Relaxed structures from a DFT study of Cl substituting for Rh at the coincidence interface of RhAl(110) with O-terminated α-quartz SiO2(0001)

They can include metastable forms and reference structures, such as a clean host or a free molecule. Learned potentials proposed many of the starting structures, and made any amorphous part.

A periodic cell (Al61O72Rh61Si30), relaxed in r2SCAN with the first 38 atoms held:
224
Lattice="0 8.4245 0 -14.8926 0 0 0.5693 0.2004 23.4122" pbc="T T T"
Al -10.177 3.389 0.026
Al -4.3 7.672 0.021
Rh -2.67 1.131 0.125
Al -13.15 7.569 0.123
Rh -14.691 1.071 0.217
Rh -8.863 1.084 0.192
Rh -11.723 1.167 0.22
Rh -5.828 1.233 0.186
Rh -11.788 5.259 0.218
Rh -14.634 5.407 0.199
Rh -8.808 5.444 0.193
Rh -5.75 5.397 0.224
Rh -2.781 5.425 0.198
Si -7.641 7.001 20.704
Si -2.621 7.114 20.727
Si -10.2 2.523 20.787
Si -0.187 2.791 20.788
Si -5.125 2.963 20.756
Si -12.622 6.789 20.821
O -1.437 8.027 21.31
O -3.936 3.695 21.536
O -11.61 2.44 21.59
O -14.025 6.661 21.62
O -8.972 6.839 21.62
O -6.437 7.47 21.654
O -1.427 2.673 21.831
O -6.325 2.757 21.832
O -9.073 2.814 21.922
O -14.063 3.468 21.922
O -3.625 6.866 21.979
O -11.574 7.216 22.04
Al -0.347 7.653 22.608
Al -12.498 3.417 22.828
Al -9.851 7.687 22.899
Al -3.614 3.521 23.243
Al -6.742 3.625 23.315
Al -0.682 3.595 23.274
Al -6.664 7.776 23.361
Al -7.284 1.247 2.136
Al -1.298 1.227 2.141
Al -4.265 1.258 2.086
Rh -2.782 3.328 2.109
Rh -14.703 3.353 2.121
Al -7.26 5.47 2.132
Al -1.305 5.456 2.116
Al -13.211 1.246 2.167
Al -10.232 1.236 2.172
Rh -11.717 3.333 2.176
Rh -8.725 3.363 2.156
Rh -5.768 3.359 2.158
Al -13.206 5.436 2.192
Al -10.237 5.463 2.168
Al -4.274 5.454 2.155
Rh -14.716 7.526 2.18
Rh -11.687 7.551 2.172
Rh -8.737 7.567 2.183
Rh -5.767 7.585 2.16
Rh -2.805 7.584 2.159
Rh -14.709 1.232 4.238
Rh -2.801 1.257 4.247
Al -13.217 3.341 4.207
Al -10.237 3.349 4.218
Al -4.287 3.346 4.201
Al -1.298 3.343 4.179
Al -7.248 3.354 4.232
Rh -2.797 5.442 4.24
Al -13.21 7.552 4.196
Al -10.216 7.558 4.243
Al -7.267 7.565 4.222
Al -4.279 7.567 4.21
Al -1.327 7.551 4.204
Rh -11.72 1.238 4.268
Rh -5.772 1.249 4.259
Rh -8.743 1.261 4.272
Rh -14.714 5.447 4.261
Rh -11.719 5.458 4.271
Rh -8.738 5.453 4.28
Rh -5.775 5.469 4.271
Al -13.216 1.241 6.348
Al -1.311 1.233 6.344
Rh -14.71 3.334 6.294
Rh -8.753 3.344 6.339
Rh -2.806 3.343 6.298
Rh -11.724 3.351 6.303
Rh -5.782 3.353 6.348
Rh -14.724 7.553 6.28
Rh -11.73 7.561 6.312
Rh -8.743 7.564 6.341
Rh -5.787 7.56 6.339
Rh -2.811 7.552 6.304
Al -10.235 1.242 6.384
Al -7.263 1.239 6.396
Al -4.302 1.237 6.368
Al -13.213 5.439 6.37
Al -10.24 5.446 6.394
Al -4.291 5.45 6.371
Al -1.32 5.441 6.36
Al -7.272 5.455 6.414
Al -13.304 7.549 8.337
Rh -11.734 1.248 8.372
Rh -8.762 1.221 8.445
Rh -2.799 1.209 8.378
Rh 0.192 1.225 8.408
Al -13.211 3.336 8.422
Al -4.293 3.335 8.434
Al -1.305 3.315 8.377
Rh -2.814 5.445 8.394
Rh 0.171 5.427 8.391
Rh -11.761 5.451 8.421
Al -10.239 7.524 8.434
Al -4.341 7.545 8.448
Al -1.281 7.555 8.401
Rh -5.779 1.223 8.461
Al -7.299 3.332 8.463
Al -10.269 3.36 8.483
Rh -8.75 5.437 8.451
Rh -5.778 5.459 8.481
Al -7.262 7.564 8.525
Rh 0.133 3.399 10.343
Rh -11.893 7.6 10.289
Rh -11.788 3.158 10.411
Rh -8.795 3.223 10.399
Rh -5.756 3.26 10.411
Rh -2.807 3.393 10.367
Rh -2.752 7.449 10.353
Rh 0.166 7.399 10.409
Rh -8.808 7.517 10.409
Al -7.337 5.478 10.637
Rh -5.739 7.562 10.552
Al -10.325 1.153 10.721
Al -4.106 1.182 10.689
Rh -1.317 1.216 10.661
Al -13.352 1.18 10.787
Al -7.284 1.2 10.839
Al -13.045 5.439 10.786
Al -1.32 5.378 10.821
Al -4.284 5.484 10.843
O -12.268 4.506 12.139
O -7.181 4.657 12.216
O -10.104 0.486 12.54
O -13.465 1.429 12.544
O -4.112 1.4 12.539
O -7.685 1.474 12.566
Al -4.037 3.237 12.635
O -4.643 5.07 12.649
Al -1.725 7.47 12.557
Al -11.412 7.67 12.618
O -1.408 5.625 12.69
O -5.524 7.602 12.794
O -10.62 6.264 13.248
Si -6.107 4.814 13.393
O -0.35 8.002 13.438
Si -4.538 0.158 13.518
Si -8.748 0.71 13.481
Si -11.445 4.908 13.481
O -2.613 3.388 13.579
Si -14.017 0.534 13.732
Si -1.632 4.579 13.934
O -5.491 3.33 13.984
O -10.504 3.701 14.001
O -8.143 7.743 14.019
O -3.05 7.784 13.972
O -12.673 7.92 14.082
O -0.246 3.915 14.443
O -12.512 5.297 14.679
O -6.785 5.544 14.658
O -9.371 1.466 14.764
O -4.983 0.926 14.888
O -14.365 1.4 15.042
O -2.246 5.52 15.111
Si -7.693 6.785 15.225
Si -10.21 2.743 15.268
Si -12.69 6.754 15.333
Si -5.366 2.417 15.381
Si -2.792 6.984 15.452
Si -0.133 2.769 15.584
O -11.619 2.351 15.964
O -9.033 6.333 16.018
O -14.123 6.883 16.019
O -6.81 2.449 16.05
O -4.225 6.91 16.136
O -1.601 2.511 16.199
O -4.208 3.037 16.318
O -6.77 7.537 16.314
O -9.269 3.419 16.391
O -11.519 7.138 16.355
O -1.701 7.716 16.386
O -14.03 3.275 16.739
Si -7.872 3.052 17.112
Si -10.077 6.972 17.075
Si -0.325 7.277 17.14
Si -12.541 2.87 17.194
Si -2.825 2.911 17.172
Si -5.411 7.348 17.153
O -9.63 8.439 17.578
O -7.322 4.445 17.675
O -5.095 0.344 17.844
O -11.929 4.217 17.814
O -2.511 4.306 17.926
O 0.204 8.53 17.999
O -0.53 6.001 18.098
O -12.608 1.705 18.312
O -2.955 1.762 18.289
O -8.061 1.976 18.294
O -5.509 6.193 18.266
O -10.198 6.043 18.395
Si -8.858 0.684 18.835
Si -1.419 4.941 18.941
Si -6.406 5.002 18.876
Si -4.022 0.771 18.984
Si -11.088 4.858 19.023
Si -13.616 0.69 19.055
O -5.5 3.799 19.421
O -0.462 3.774 19.54
O -3.285 7.852 19.457
O -7.842 8.045 19.476
O -10.173 3.744 19.72
O -12.719 7.932 19.69
O -9.907 1.15 19.982
O -12.127 5.426 20.135
O -7.335 5.548 20.063
O 0.473 1.441 20.233
O -4.724 1.478 20.234
O -2.115 5.679 20.179

A slab (Al61ClO72Rh60Si30, net moment 0.1 μB), relaxed in r2SCAN with the first 38 atoms held:
224
Lattice="0 8.4245 0 -14.8926 0 0 0 0 36.87" pbc="T T F"
Si -5.125 2.963 15.341
Si -7.641 7.001 15.289
Si -2.621 7.114 15.312
Si -10.2 2.523 15.372
Si -0.187 2.791 15.373
Si -12.622 6.789 15.406
O -1.437 8.027 15.895
O -3.936 3.695 16.121
O -11.61 2.44 16.175
O -14.025 6.661 16.205
O -8.972 6.839 16.205
O -6.437 7.47 16.239
O -1.427 2.673 16.416
O -6.325 2.757 16.416
O -9.073 2.814 16.507
O -14.063 3.468 16.507
O -3.625 6.866 16.564
O -11.574 7.216 16.624
Al -0.347 7.653 17.193
Al -12.498 3.417 17.413
Al -9.851 7.687 17.483
Al -3.614 3.521 17.828
Al -6.742 3.625 17.899
Al -0.682 3.595 17.859
Al -6.664 7.776 17.946
Al -9.608 3.59 18.023
Al -3.731 7.873 18.018
Rh -2.101 1.332 18.122
Al -12.581 7.77 18.12
Rh -14.122 1.272 18.214
Rh -8.294 1.284 18.189
Rh -11.154 1.368 18.217
Rh -5.258 1.433 18.183
Rh -11.219 5.459 18.215
Rh -14.065 5.607 18.196
Rh -8.239 5.644 18.19
Rh -5.18 5.597 18.221
Rh -2.212 5.625 18.195
O -2.749 1.035 6.499
O -8.44 1.5 6.645
O -6.139 5.406 6.627
O -11.153 5.582 6.607
O -4.102 1.056 6.682
O -13.623 1.514 6.816
O -1.945 4.704 6.779
O -10.155 6.411 7.568
O -5.235 6.353 7.572
O -7.539 2.225 7.77
O -12.614 2.354 7.75
Si -8.527 0.998 8.18
Si -3.43 1.279 8.245
Si -6.111 5.149 8.223
Si -11.076 5.219 8.18
Si -2.045 4.264 8.332
Si -13.467 1.124 8.382
O -2.78 2.786 8.406
O -10.401 3.881 8.716
O -7.962 8.017 8.658
O -12.765 8.185 8.82
O -2.748 8.321 8.808
O -5.372 3.91 8.883
O -9.789 1.352 9.119
O -0.625 3.973 9.095
O -2.642 5.585 9.11
O -4.756 1.388 9.219
O -7.347 5.527 9.182
O -12.265 5.624 9.19
O -14.658 1.446 9.415
Si -10.301 2.715 9.816
Si -7.879 6.906 9.822
Si -2.875 7.041 9.807
Si -12.751 6.986 9.907
Si -5.294 2.707 9.957
Si -0.334 2.789 10.14
O -11.739 2.402 10.496
O -9.327 6.582 10.476
O -14.214 6.783 10.521
O -4.344 6.965 10.496
O -6.758 2.419 10.594
O -1.682 2.394 10.929
O -9.271 3.176 10.969
O -1.809 7.322 11.014
O -6.887 7.452 10.974
O -4.261 3.161 11.122
O -11.75 7.338 11.129
O -14.118 3.273 11.21
Si -5.421 7.315 11.644
Si -12.656 2.884 11.743
Si -7.829 2.985 11.664
Si -10.259 7.104 11.69
Si -0.361 7.159 11.69
Si -2.863 2.932 11.886
O -9.689 0.086 12.223
O -7.355 4.411 12.238
O -5.077 0.289 12.391
O -12.023 4.199 12.416
O -14.749 0.049 12.514
O -2.445 4.347 12.542
O -12.723 1.697 12.84
O -0.383 5.97 12.783
O -5.463 6.132 12.752
O -7.978 1.951 12.9
O -10.268 6.045 12.926
O -3.006 1.811 13.031
Si -8.834 0.704 13.44
Si -6.4 4.995 13.406
Si -13.699 0.651 13.589
Si -4.081 0.746 13.585
Si -11.13 4.847 13.581
Si -1.36 4.96 13.558
O -5.506 3.806 14.016
O -0.426 3.776 14.144
O -3.324 7.839 14.069
O -7.843 8.045 14.074
O -10.203 3.737 14.288
O -12.768 7.931 14.273
O -9.878 1.15 14.603
O -7.311 5.573 14.606
O -12.12 5.423 14.739
O -14.468 1.421 14.796
O -4.812 1.446 14.835
O -2.077 5.683 14.799
Al -0.718 1.441 20.139
Al -6.706 1.458 20.133
Al -3.687 1.47 20.079
Rh -2.2 3.541 20.116
Rh -14.126 3.568 20.132
Al -6.683 5.682 20.125
Al -3.691 5.668 20.149
Al -0.728 5.675 20.112
Al -9.659 1.449 20.169
Al -12.636 1.461 20.164
Rh -11.14 3.546 20.184
Rh -8.148 3.575 20.158
Rh -5.185 3.569 20.157
Al -12.631 5.652 20.189
Al -9.666 5.678 20.161
Rh -14.135 7.741 20.187
Rh -11.118 7.768 20.186
Rh -8.162 7.779 20.187
Rh -5.186 7.797 20.163
Rh -2.221 7.8 20.173
Rh -14.123 1.453 22.244
Al -12.634 3.565 22.219
Al -9.661 3.57 22.226
Al -6.661 3.571 22.226
Al -3.697 3.567 22.206
Al -0.713 3.568 22.191
Rh -2.206 5.668 22.248
Al -12.636 7.777 22.226
Al -6.684 7.788 22.227
Al -3.685 7.79 22.221
Al -0.726 7.777 22.233
Rh -11.141 1.464 22.284
Rh -8.166 1.481 22.274
Rh -5.182 1.465 22.257
Rh -2.213 1.481 22.258
Rh -14.13 5.678 22.268
Rh -11.14 5.678 22.28
Rh -8.16 5.673 22.274
Rh -5.187 5.69 22.261
Al -9.641 7.781 22.252
Al -12.627 1.469 24.346
Al -0.727 1.468 24.326
Rh -14.117 3.579 24.307
Rh -8.167 3.576 24.348
Rh -5.188 3.575 24.342
Rh -2.208 3.587 24.334
Al -3.698 5.68 24.343
Rh -14.125 7.793 24.349
Rh -2.207 7.782 24.348
Al -9.661 1.47 24.376
Al -6.668 1.47 24.357
Al -3.692 1.47 24.363
Rh -11.139 3.587 24.359
Al -12.643 5.69 24.358
Al -9.653 5.687 24.369
Al -6.679 5.683 24.356
Al -0.709 5.687 24.357
Rh -11.142 7.788 24.358
Rh -8.162 7.796 24.358
Rh -5.186 7.789 24.357
Rh -14.13 1.496 26.356
Rh -11.163 1.469 26.435
Rh -8.168 1.466 26.43
Rh -5.189 1.492 26.436
Rh -2.185 1.47 26.412
Al -0.705 3.578 26.444
Rh -11.156 5.704 26.435
Rh -8.173 5.689 26.426
Rh -5.19 5.65 26.419
Rh -2.206 5.671 26.412
Rh -14.114 5.753 26.433
Al -12.632 3.593 26.451
Al -9.657 3.578 26.487
Al -6.708 3.575 26.466
Al -3.694 3.565 26.477
Al -12.658 7.812 26.513
Al -9.662 7.798 26.51
Al -6.672 7.787 26.478
Al -3.687 7.787 26.473
Al -0.672 7.837 26.585
Rh -14.129 3.708 28.425
Rh -11.139 3.567 28.467
Rh -8.161 3.57 28.488
Rh -5.208 3.557 28.542
Rh -2.237 3.562 28.522
Rh -2.163 7.677 28.532
Rh -11.172 7.844 28.491
Rh -8.132 7.778 28.487
Rh -5.185 7.779 28.456
Al -3.599 1.362 28.554
Al -12.799 1.526 28.564
Al -9.652 1.468 28.632
Al -12.594 5.623 28.586
Al -0.794 5.6 28.56
Al -9.654 5.683 28.622
Al -6.677 5.669 28.642
Al -3.716 5.71 28.559
Rh -0.477 1.394 28.694
Al -6.679 1.459 28.651
Al -0.112 7.944 29.932
Al -3.714 3.531 30.366
Cl -12.905 7.083 30.577

A slab (Al61O72Rh61Si30, net moment 1.9 μB), relaxed in r2SCAN with the first 38 atoms held:
224
Lattice="0 8.4245 0 -14.8926 0 0 0 0 36.87" pbc="T T F"
Si -5.125 2.963 15.341
Si -7.641 7.001 15.289
Si -2.621 7.114 15.312
Si -10.2 2.523 15.372
Si -0.187 2.791 15.373
Si -12.622 6.789 15.406
O -1.437 8.027 15.895
O -3.936 3.695 16.121
O -11.61 2.44 16.175
O -14.025 6.661 16.205
O -8.972 6.839 16.205
O -6.437 7.47 16.239
O -1.427 2.673 16.416
O -6.325 2.757 16.416
O -9.073 2.814 16.507
O -14.063 3.468 16.507
O -3.625 6.866 16.564
O -11.574 7.216 16.624
Al -0.347 7.653 17.193
Al -12.498 3.417 17.413
Al -9.851 7.687 17.483
Al -3.614 3.521 17.828
Al -6.742 3.625 17.899
Al -0.682 3.595 17.859
Al -6.664 7.776 17.946
Al -9.608 3.59 18.023
Al -3.731 7.873 18.018
Rh -2.101 1.332 18.122
Al -12.581 7.77 18.12
Rh -14.122 1.272 18.214
Rh -8.294 1.284 18.189
Rh -11.154 1.368 18.217
Rh -5.258 1.433 18.183
Rh -11.219 5.459 18.215
Rh -14.065 5.607 18.196
Rh -8.239 5.644 18.19
Rh -5.18 5.597 18.221
Rh -2.212 5.625 18.195
O -2.748 1.037 6.499
O -8.44 1.498 6.644
O -6.133 5.413 6.629
O -11.154 5.582 6.606
O -4.101 1.055 6.681
O -13.624 1.512 6.816
O -1.945 4.701 6.778
O -10.154 6.41 7.567
O -5.232 6.357 7.579
O -12.614 2.352 7.749
O -7.538 2.223 7.768
Si -8.527 0.996 8.18
Si -3.429 1.279 8.244
Si -11.076 5.219 8.18
Si -6.108 5.151 8.225
Si -2.044 4.264 8.332
Si -13.467 1.123 8.382
O -2.779 2.786 8.406
O -10.401 3.881 8.715
O -7.963 8.015 8.658
O -12.765 8.184 8.82
O -2.747 8.321 8.807
O -5.371 3.909 8.882
O -9.789 1.351 9.118
O -0.624 3.973 9.095
O -2.641 5.585 9.11
O -4.755 1.388 9.219
O -7.346 5.526 9.182
O -12.265 5.623 9.19
O -14.658 1.445 9.415
Si -10.3 2.714 9.815
Si -7.878 6.905 9.822
Si -2.874 7.041 9.807
Si -12.751 6.986 9.907
Si -5.293 2.707 9.956
Si -0.333 2.789 10.14
O -11.738 2.402 10.496
O -9.327 6.581 10.476
O -14.214 6.782 10.521
O -4.344 6.965 10.496
O -6.757 2.419 10.593
O -1.681 2.394 10.93
O -9.271 3.175 10.968
O -1.808 7.322 11.014
O -6.887 7.451 10.974
O -4.26 3.161 11.121
O -11.75 7.338 11.13
O -14.117 3.273 11.21
Si -5.421 7.315 11.644
Si -12.655 2.884 11.743
Si -7.829 2.985 11.664
Si -10.259 7.103 11.69
Si -0.361 7.159 11.69
Si -2.863 2.932 11.886
O -9.689 0.086 12.223
O -7.355 4.411 12.237
O -5.077 0.289 12.391
O -12.022 4.199 12.415
O -14.748 0.049 12.514
O -2.446 4.348 12.542
O -12.723 1.697 12.84
O -0.383 5.97 12.783
O -5.463 6.132 12.751
O -7.978 1.951 12.9
O -10.267 6.045 12.927
O -3.006 1.811 13.031
Si -8.834 0.704 13.44
Si -6.4 4.995 13.406
Si -13.698 0.651 13.589
Si -4.081 0.746 13.584
Si -11.129 4.848 13.582
Si -1.36 4.96 13.559
O -5.506 3.806 14.017
O -0.426 3.776 14.144
O -3.324 7.84 14.069
O -7.843 8.046 14.074
O -10.203 3.737 14.289
O -12.767 7.931 14.273
O -9.878 1.15 14.602
O -7.311 5.573 14.606
O -12.121 5.423 14.739
O -14.468 1.421 14.796
O -4.811 1.446 14.835
O -2.077 5.683 14.8
Al -0.717 1.44 20.142
Al -6.707 1.459 20.132
Al -3.684 1.469 20.081
Rh -2.198 3.54 20.117
Rh -14.126 3.568 20.134
Al -6.683 5.681 20.123
Al -3.689 5.667 20.149
Al -0.727 5.674 20.114
Al -9.662 1.45 20.17
Al -12.638 1.461 20.166
Rh -11.143 3.546 20.185
Rh -8.15 3.575 20.156
Rh -5.184 3.569 20.156
Al -12.632 5.652 20.191
Al -9.668 5.677 20.161
Rh -14.135 7.741 20.188
Rh -11.119 7.767 20.185
Rh -8.164 7.779 20.184
Rh -5.184 7.796 20.16
Rh -2.219 7.8 20.173
Al -12.637 3.563 22.224
Al -9.663 3.57 22.225
Al -6.663 3.571 22.224
Al -3.693 3.566 22.205
Al -0.711 3.566 22.195
Rh -2.204 5.667 22.248
Al -12.64 7.778 22.226
Al -9.646 7.781 22.249
Al -6.68 7.787 22.214
Al -3.681 7.79 22.219
Al -0.723 7.777 22.237
Rh -14.122 1.452 22.251
Rh -11.145 1.463 22.287
Rh -8.167 1.482 22.271
Rh -5.18 1.465 22.252
Rh -2.207 1.479 22.262
Rh -14.129 5.677 22.274
Rh -11.143 5.679 22.281
Rh -8.162 5.672 22.269
Rh -5.186 5.689 22.256
Al -0.71 1.465 24.348
Rh -14.119 3.573 24.317
Rh -8.174 3.577 24.346
Rh -5.187 3.577 24.333
Rh -2.205 3.584 24.333
Al -6.68 5.68 24.348
Al -3.695 5.678 24.34
Rh -8.154 7.796 24.335
Rh -5.185 7.788 24.346
Rh -2.202 7.781 24.349
Al -12.633 1.471 24.369
Al -9.67 1.476 24.379
Al -6.667 1.474 24.35
Al -3.692 1.471 24.355
Rh -11.145 3.585 24.356
Al -12.641 5.685 24.367
Al -9.661 5.682 24.371
Al -0.709 5.685 24.362
Rh -14.121 7.793 24.356
Rh -11.148 7.79 24.355
Rh -14.112 1.481 26.419
Rh -11.158 1.466 26.45
Rh -8.163 1.478 26.418
Rh -5.19 1.495 26.429
Rh -2.195 1.475 26.401
Rh -14.117 5.741 26.431
Rh -11.161 5.703 26.443
Rh -8.167 5.681 26.415
Rh -5.195 5.652 26.41
Rh -2.21 5.663 26.409
Al -9.623 7.793 26.418
Al -12.63 3.595 26.466
Al -9.677 3.581 26.504
Al -6.708 3.576 26.452
Al -3.701 3.569 26.468
Al -0.695 3.57 26.46
Al -12.643 7.803 26.535
Al -6.667 7.789 26.466
Al -3.695 7.785 26.453
Al -0.664 7.833 26.588
Rh -14.096 3.672 28.439
Rh -8.154 7.79 28.444
Rh -5.186 7.786 28.446
Rh -11.193 3.572 28.485
Rh -8.153 3.579 28.48
Rh -5.226 3.56 28.534
Rh -2.266 3.592 28.526
Rh -2.197 7.668 28.501
Rh -10.995 7.814 28.46
Al -6.686 1.447 28.641
Al -3.6 1.372 28.55
Al -9.652 1.516 28.626
Al -9.666 5.649 28.619
Al -0.77 5.589 28.551
Al -6.686 5.696 28.635
Al -3.737 5.712 28.554
Rh -0.624 1.452 28.687
Al -12.696 5.786 28.717
Al -12.883 1.331 28.758
Al -0.059 7.911 29.784
Rh -12.725 7.716 30.29
Al -3.753 3.546 30.369

A slab (Al61ClO72Rh60Si30, net moment 0.1 μB), relaxed in r2SCAN with the first 38 atoms held:
224
Lattice="0 8.4245 0 -14.8926 0 0 0 0 36.87" pbc="T T F"
Si -5.125 2.963 15.341
Si -7.641 7.001 15.289
Si -2.621 7.114 15.312
Si -10.2 2.523 15.372
Si -0.187 2.791 15.373
Si -12.622 6.789 15.406
O -1.437 8.027 15.895
O -3.936 3.695 16.121
O -11.61 2.44 16.175
O -14.025 6.661 16.205
O -8.972 6.839 16.205
O -6.437 7.47 16.239
O -1.427 2.673 16.416
O -6.325 2.757 16.416
O -9.073 2.814 16.507
O -14.063 3.468 16.507
O -3.625 6.866 16.564
O -11.574 7.216 16.624
Al -0.347 7.653 17.193
Al -12.498 3.417 17.413
Al -9.851 7.687 17.483
Al -3.614 3.521 17.828
Al -6.742 3.625 17.899
Al -0.682 3.595 17.859
Al -6.664 7.776 17.946
Al -9.608 3.59 18.023
Al -3.731 7.873 18.018
Rh -2.101 1.332 18.122
Al -12.581 7.77 18.12
Rh -14.122 1.272 18.214
Rh -8.294 1.284 18.189
Rh -11.154 1.368 18.217
Rh -5.258 1.433 18.183
Rh -11.219 5.459 18.215
Rh -14.065 5.607 18.196
Rh -8.239 5.644 18.19
Rh -5.18 5.597 18.221
Rh -2.212 5.625 18.195
O -2.75 1.035 6.499
O -8.439 1.5 6.646
O -6.137 5.405 6.627
O -11.154 5.581 6.607
O -4.103 1.056 6.683
O -13.624 1.512 6.816
O -1.944 4.702 6.778
O -10.153 6.409 7.567
O -5.233 6.351 7.572
O -12.614 2.351 7.749
O -7.538 2.225 7.771
Si -8.526 0.997 8.181
Si -3.429 1.278 8.245
Si -6.109 5.148 8.223
Si -11.074 5.218 8.18
Si -2.044 4.263 8.331
Si -13.467 1.122 8.382
O -2.779 2.786 8.406
O -10.4 3.879 8.715
O -7.962 8.015 8.657
O -12.766 8.182 8.82
O -2.747 8.321 8.807
O -5.371 3.909 8.884
O -9.788 1.35 9.12
O -0.624 3.972 9.095
O -2.641 5.585 9.11
O -4.755 1.387 9.221
O -7.345 5.526 9.182
O -12.263 5.622 9.191
O -14.658 1.445 9.416
Si -10.3 2.714 9.816
Si -7.877 6.906 9.822
Si -2.873 7.041 9.807
Si -12.75 6.985 9.907
Si -5.293 2.706 9.957
Si -0.333 2.788 10.14
O -11.738 2.401 10.496
O -9.326 6.581 10.476
O -14.212 6.78 10.522
O -4.342 6.965 10.497
O -6.757 2.419 10.594
O -1.681 2.393 10.93
O -9.271 3.175 10.969
O -1.807 7.322 11.013
O -6.886 7.451 10.973
O -4.26 3.161 11.122
O -11.748 7.339 11.129
O -14.118 3.273 11.211
Si -5.42 7.315 11.644
Si -12.655 2.884 11.743
Si -7.829 2.985 11.665
Si -10.258 7.104 11.69
Si -0.359 7.159 11.691
Si -2.862 2.932 11.886
O -9.688 0.086 12.223
O -7.354 4.411 12.237
O -5.076 0.289 12.391
O -12.022 4.199 12.415
O -14.747 0.05 12.513
O -2.444 4.348 12.541
O -12.722 1.698 12.841
O -0.383 5.971 12.784
O -5.463 6.132 12.752
O -7.978 1.952 12.901
O -10.267 6.045 12.926
O -3.005 1.812 13.031
Si -8.833 0.705 13.44
Si -6.4 4.995 13.406
Si -13.698 0.652 13.589
Si -4.081 0.747 13.585
Si -11.129 4.848 13.581
Si -1.36 4.96 13.559
O -5.506 3.807 14.017
O -0.426 3.776 14.144
O -3.324 7.84 14.069
O -7.842 8.046 14.074
O -10.203 3.737 14.289
O -12.767 7.931 14.273
O -9.878 1.15 14.602
O -7.311 5.573 14.606
O -12.12 5.423 14.739
O -14.468 1.421 14.796
O -4.812 1.446 14.835
O -2.078 5.683 14.8
Al -0.717 1.441 20.14
Al -6.708 1.459 20.132
Al -3.685 1.469 20.079
Rh -2.199 3.541 20.115
Rh -14.125 3.567 20.132
Al -6.683 5.683 20.123
Al -3.691 5.669 20.148
Al -0.727 5.675 20.112
Al -9.659 1.448 20.172
Al -12.636 1.461 20.166
Rh -11.14 3.545 20.186
Rh -8.149 3.575 20.158
Rh -5.186 3.57 20.156
Al -12.631 5.651 20.19
Al -9.666 5.678 20.16
Rh -14.134 7.744 20.192
Rh -11.119 7.767 20.187
Rh -8.162 7.779 20.186
Rh -5.186 7.798 20.162
Rh -2.22 7.798 20.167
Al -12.635 3.562 22.226
Al -9.661 3.567 22.229
Al -6.661 3.573 22.226
Al -3.696 3.568 22.201
Al -0.711 3.567 22.191
Rh -2.206 5.674 22.242
Al -12.638 7.775 22.229
Al -9.639 7.78 22.248
Al -6.681 7.789 22.227
Al -3.684 7.792 22.219
Al -0.729 7.777 22.234
Rh -14.121 1.457 22.254
Rh -11.144 1.459 22.29
Rh -8.163 1.482 22.275
Rh -5.183 1.469 22.253
Rh -2.21 1.475 22.251
Rh -14.129 5.672 22.268
Rh -11.139 5.676 22.28
Rh -8.159 5.672 22.272
Rh -5.186 5.693 22.258
Al -3.701 1.479 24.346
Al -0.714 1.467 24.331
Rh -14.12 3.578 24.328
Rh -8.166 3.575 24.35
Rh -5.186 3.587 24.34
Rh -2.207 3.588 24.308
Al -3.689 5.686 24.338
Al -0.721 5.686 24.349
Rh -14.129 7.781 24.348
Al -12.642 1.464 24.372
Al -9.656 1.47 24.373
Al -6.656 1.474 24.367
Rh -11.143 3.576 24.36
Al -12.633 5.679 24.354
Al -9.647 5.678 24.369
Al -6.68 5.687 24.352
Rh -11.14 7.782 24.355
Rh -8.161 7.796 24.353
Rh -5.184 7.792 24.354
Rh -2.209 7.792 24.35
Rh -14.132 1.447 26.405
Rh -11.143 1.465 26.431
Rh -8.159 1.469 26.426
Rh -5.163 1.499 26.445
Rh -2.197 1.513 26.371
Al -0.694 3.572 26.445
Rh -14.116 5.691 26.405
Rh -11.143 5.676 26.428
Rh -8.158 5.684 26.424
Rh -5.187 5.671 26.41
Rh -2.203 5.721 26.407
Al -12.647 3.567 26.484
Al -9.654 3.573 26.491
Al -6.696 3.575 26.471
Al -3.694 3.59 26.468
Al -12.632 7.787 26.464
Al -9.658 7.785 26.487
Al -6.677 7.797 26.48
Al -3.676 7.806 26.503
Al -0.771 7.842 26.604
Rh -11.151 3.547 28.48
Rh -14.152 3.589 28.458
Rh -8.164 3.572 28.488
Rh -5.194 3.561 28.535
Rh -2.214 3.724 28.495
Al -3.73 5.782 28.492
Rh -14.115 7.687 28.524
Rh -11.163 7.782 28.47
Rh -8.18 7.783 28.478
Rh -5.203 7.802 28.45
Al -3.434 1.282 28.576
Al -12.744 1.459 28.62
Al -9.656 1.458 28.622
Al -12.62 5.631 28.642
Al -9.666 5.671 28.632
Al -0.654 5.666 28.558
Rh -0.864 1.389 28.74
Al -6.68 1.468 28.651
Al -6.675 5.682 28.657
Al -0.936 8.05 30.245
Al -3.676 3.58 30.336
Cl -1.656 7.458 32.141
